Relaxed structures from a DFT study of CoSi (P213)

They can include metastable forms and reference structures, such as a clean host or a free molecule. Learned potentials proposed many of the starting structures, and made any amorphous part.

A crystal (CoSi), relaxed in rev-vdW-DF2:
{"group": "P2_13", "cell": {"a": 4.419}, "sites": [["Co", "4a", 0.1449, 0.8551, 0.3551], ["Si", "4a", 0.1572, 0.6572, 0.8428]]}

A crystal (CoSi), relaxed in r2SCAN+rVV10:
{"group": "P2_13", "cell": {"a": 4.374}, "sites": [["Co", "4a", 0.1458, 0.8542, 0.3542], ["Si", "4a", 0.1564, 0.6564, 0.8436]]}

A crystal (CoSi), relaxed in optB88-vdW:
{"group": "P2_13", "cell": {"a": 4.439}, "sites": [["Co", "4a", 0.1439, 0.8561, 0.3561], ["Si", "4a", 0.1577, 0.6577, 0.8423]]}

A crystal (CoSi), relaxed in RPBE:
{"group": "P2_13", "cell": {"a": 4.459}, "sites": [["Co", "4a", 0.1448, 0.8552, 0.3552], ["Si", "4a", 0.1568, 0.6568, 0.8432]]}
